Relaxed structures: ZrSe2 on TeO2

In the stack, the two sheets are strained by up to about 3% to share a cell.

The stack (O48Se28Te24Zr14), relaxed in r2SCAN+rVV10:
114
Lattice="7.6045 0 0 -1.7507 22.904 0 0 0 24.1999" pbc="T T F"
O 4.587 1.432 7.008
O 2.151 2.921 7.002
O 0.493 5.249 7.008
O 5.663 6.737 7.002
O 4.004 9.066 7.005
O 1.568 10.555 7.001
O -0.091 12.884 7.006
O 5.078 14.373 7.002
O 3.42 16.701 7.007
O 0.984 18.19 7.002
O -0.674 20.519 7.008
O 4.495 22.008 7.002
Te 3.805 7.243 7.548
Te -0.289 11.061 7.549
Te 3.952 3.254 7.559
Te 0.294 3.426 7.552
Te -0.143 7.072 7.559
Te 3.369 10.889 7.557
Te -0.726 14.707 7.557
Te 3.22 14.878 7.551
Te 2.785 18.524 7.557
Te -0.874 18.695 7.552
Te -1.309 22.341 7.558
Te 2.637 22.512 7.551
O 2.614 0.127 8.649
O 7.395 1.18 8.641
O 6.123 3.944 8.649
O 3.3 4.993 8.64
O 2.033 7.761 8.64
O 6.806 8.812 8.64
O 5.537 11.575 8.646
O 2.719 12.632 8.64
O 1.449 15.394 8.648
O 6.224 16.448 8.636
O 4.956 19.213 8.648
O 2.136 20.265 8.638
O 3.719 2.635 9.341
O 0.901 3.693 9.334
O -0.377 6.452 9.342
O 4.413 7.512 9.331
O 3.138 10.268 9.338
O 0.317 11.326 9.329
O -0.957 14.088 9.337
O 3.828 15.146 9.334
O 2.554 17.904 9.339
O -0.267 18.962 9.332
O -1.541 21.723 9.34
O 3.245 22.781 9.333
Te 3.222 0.394 10.429
Te 7.162 0.559 10.421
Te 6.728 4.209 10.431
Te 3.066 4.375 10.42
Te 2.639 8.032 10.42
Te 6.574 8.194 10.42
Te 6.144 11.845 10.427
Te 2.482 12.014 10.421
Te 2.054 15.664 10.43
Te 5.992 15.829 10.417
Te 5.559 19.478 10.431
Te 1.9 19.644 10.419
O 2.434 6.206 10.947
O 1.361 0.898 10.976
O 6.518 2.383 10.962
O 4.868 4.714 10.973
O 0.779 8.531 10.951
O 5.947 10.02 10.972
O 4.284 12.348 10.977
O 1.849 13.839 10.972
O 0.193 16.182 10.952
O 5.35 17.649 10.959
O 3.703 19.984 10.973
O 1.271 21.469 10.958
Se 0.331 2.355 14.066
Se 4.131 2.355 14.051
Se 2.247 5.623 14.078
Se 6.054 5.628 14.059
Se 0.368 8.904 14.08
Se 4.173 8.899 14.054
Se 2.293 12.171 14.07
Se 6.096 12.172 14.069
Se 0.415 15.439 14.077
Se 4.216 15.442 14.051
Se 2.338 18.711 14.058
Se 6.143 18.715 14.065
Se 0.45 21.988 14.071
Se 4.256 21.986 14.052
Zr 0.309 0.176 15.632
Zr 4.108 0.172 15.629
Zr 2.229 3.441 15.637
Zr 6.036 3.442 15.634
Zr 0.354 6.715 15.634
Zr 4.155 6.711 15.631
Zr 2.273 9.983 15.637
Zr 6.079 9.983 15.636
Zr 0.398 13.26 15.637
Zr 4.199 13.259 15.633
Zr 2.316 16.53 15.633
Zr 6.124 16.53 15.633
Zr 0.438 19.809 15.631
Zr 4.243 19.806 15.628
Se 2.218 1.258 17.206
Se 6.014 1.257 17.201
Se 0.332 4.53 17.207
Se 4.141 4.527 17.203
Se 2.261 7.801 17.205
Se 6.056 7.8 17.204
Se 0.379 11.076 17.206
Se 4.182 11.073 17.201
Se 2.306 14.345 17.203
Se 6.1 14.345 17.202
Se 0.423 17.62 17.202
Se 4.224 17.617 17.198
Se -1.461 20.89 17.202
Se 2.349 20.888 17.199
